Relaxed structures: CaZrO3/BaHf0.25Ge0.75O3 on SrSnO3(001)

Each layer is strained to the substrate's lattice, and an alloy is one ordered cell. In a superlattice, the layers' middles were held while the interfaces relaxed.

Bulk CaZrO3, strained in its (001) plane, started from a⁻a⁻c⁺ tilts (CaZrO3), relaxed in r2SCAN:
{"group": "Pnma", "cell": {"a": 5.723, "b": 7.975, "c": 5.723}, "sites": [["Ca", "4c", 0.0455, 0.75, 0.4894], ["O", "4c", 0.0408, 0.25, 0.1071], ["O", "8d", 0.2011, 0.0561, 0.701], ["Zr", "4a", 0, 0, 0]]}

Bulk CaZrO3, strained in its (001) plane, started from a⁻a⁻c⁻ tilts (CaZrO3), relaxed in r2SCAN:
{"group": "C2/c", "cell": {"a": 9.845, "b": 5.723, "c": 5.723, "beta": 125.54}, "sites": [["Ca", "4e", 0, 0.2749, 0.25], ["O", "4e", 0, 0.1333, 0.75], ["O", "8f", 0.1848, 0.4998, 0.6846], ["Zr", "4c", 0.25, 0.25, 0]]}

Bulk BaHf0.25Ge0.75O3, strained in its (001) plane, started from a⁻a⁻c⁻ tilts (BaHf0.25Ge0.75O3), relaxed in r2SCAN:
{"group": "Cmmm", "cell": {"a": 8.094, "b": 8.094, "c": 7.876}, "sites": [["Ba", "8m", 0.25, 0.25, 0.2577], ["Ge", "2b", 0, 0.5, 0], ["Ge", "2c", 0, 0.5, 0.5], ["Ge", "2d", 0, 0, 0.5], ["Hf", "2a", 0, 0, 0], ["O", "4g", 0.2386, 0.5, 0], ["O", "4h", 0.2339, 0, 0.5], ["O", "4i", 0, 0.2606, 0], ["O", "4j", 0, 0.2661, 0.5], ["O", "4k", 0, 0, 0.2629], ["O", "4l", 0, 0.5, 0.2564]]}

A superlattice of the two layers (11 Ba, 13 Ca, 8 Ge, 3 Hf, 72 O and 13 Zr atoms), relaxed in r2SCAN:
120
Lattice="5.723 0 0 0 5.723 0 -0.0001 0.0004 47.5734" pbc="T T T"
O 4.061 1.21 0.132
O 4.534 4.081 0.13
O 2.687 2.842 2.091
Ba 5.651 2.845 2.09
O 0.186 5.704 2.067
Ba 2.941 5.703 2.092
Ge 0.163 0.118 3.94
O 4.467 1.231 3.924
O 4.121 4.092 3.943
O 1.533 1.454 4.016
Ge 2.702 2.978 3.981
O 1.333 4.313 4.008
O 0.043 5.696 5.82
Ba 2.916 0.01 5.877
O 2.828 2.835 5.89
Ba 5.654 2.868 5.875
Hf 0 0 7.875
O 1.491 1.491 7.875
O 4.227 1.496 7.875
Ge 2.861 2.862 7.875
O 1.496 4.227 7.875
O 4.232 4.232 7.875
O 0 0 9.945
Ba 2.861 0 9.904
Ba 0 2.862 9.904
O 2.861 2.862 9.894
Ge 0 0 11.812
O 4.384 1.339 11.812
O 1.523 1.523 11.812
Ge 2.861 2.862 11.812
O 4.2 4.2 11.812
O 1.339 4.384 11.812
O 0 0 13.679
Ba 2.861 0 13.721
Ba 0 2.862 13.721
O 2.861 2.862 13.73
O 4.225 1.498 15.75
Ge 2.872 2.86 15.743
O 4.233 4.227 15.744
O 1.486 1.495 15.756
O 1.495 4.227 15.752
Hf 5.7 5.722 15.756
O 5.688 0.005 17.82
Ba 0.083 2.853 17.775
O 2.871 2.881 17.766
Ba 2.789 5.702 17.756
O 4.385 1.41 19.596
O 4.151 4.305 19.63
Ge 3.033 2.703 19.673
Ge 5.537 5.61 19.718
O 1.64 1.553 19.768
O 1.273 4.546 19.813
Ca 2.801 5.59 21.352
O 3.068 2.902 21.519
O 5.357 0.034 21.56
Ba 0.078 2.879 21.55
O 1.831 4.687 23.265
O 1.192 1.748 23.513
Zr 2.878 2.865 23.665
Zr 0.076 5.706 23.672
O 4.119 1.246 24.024
O 4.608 4.061 24.047
Ca 0 2.597 25.622
O 2.322 3.155 25.638
Ca 2.941 5.51 25.555
O 0.608 0.167 25.658
O 4.019 1.138 27.167
O 4.624 3.98 27.215
Zr 2.896 2.878 27.641
Zr 0.006 5.719 27.647
O 1.175 1.703 28.055
O 1.714 4.553 28.115
Ca 2.8 0.264 29.628
O 3.487 2.622 29.632
Ca 0.081 3.123 29.607
O 5.108 5.496 29.634
O 1.15 1.711 31.177
O 1.711 4.573 31.177
Zr 0 0 31.624
Zr 2.861 2.862 31.624
O 4.012 1.151 32.072
O 4.573 4.013 32.072
O 0.613 0.234 33.618
Ca 5.662 2.602 33.618
O 2.248 3.095 33.618
Ca 2.922 5.463 33.618
O 4.012 1.151 35.164
O 4.573 4.013 35.164
Zr 0 0 35.611
Zr 2.861 2.862 35.611
O 1.15 1.711 36.059
O 1.711 4.573 36.059
Ca 2.801 0.261 37.605
O 3.474 2.629 37.605
Ca 0.061 3.122 37.605
O 5.11 5.49 37.605
O 1.156 1.715 39.129
O 1.705 4.577 39.129
Zr 0.003 0.012 39.581
Zr 2.859 2.874 39.581
O 4.021 1.172 40.041
O 4.564 4.033 40.041
O 0.639 0.263 41.561
Ca 5.646 2.617 41.578
O 2.224 3.125 41.56
Ca 2.94 5.478 41.578
O 4.018 1.19 43.109
O 4.569 4.052 43.112
Zr 0.026 0.024 43.531
Zr 2.837 2.885 43.532
O 1.115 1.778 43.987
O 1.749 4.64 43.988
O 3.41 2.679 45.517
O 5.18 5.547 45.522
Ca 2.852 0.27 45.574
Ca 0.009 3.129 45.574
O 1.196 1.681 47.165
O 1.653 4.552 47.166
Hf 5.704 0.044 47.48
Zr 2.881 2.906 47.494
